Relaxed structures from a DFT study of gaseous NiOF; name: fluorooxonickel

They can include metastable forms and fragments. An ion may have rearranged or come apart. Learned potentials proposed many of the starting structures.

The neutral form of NiOF (1 F, 1 Ni and 1 O atoms, quartet), relaxed in ωB97X-D3(BJ):
3
pbc="F F F"
Ni -0.02 0.023 0.031
O -0.762 0.923 1.133
F 0.782 -0.946 -1.164

The cation of NiOF (1 F, 1 Ni and 1 O atoms, charge +1, quintet), relaxed in ωB97X-D3(BJ):
3
pbc="F F F"
Ni 0.166 0.25 -0.168
O -0.891 0.786 1.262
F 0.725 -1.037 -1.094

The anion of NiOF (1 F, 1 Ni and 1 O atoms, charge -1, triplet), relaxed in ωB97X-D3(BJ):
3
pbc="F F F"
Ni 0.01 0.043 -0.031
O 0.307 1.35 -0.975
F -0.317 -1.394 1.006
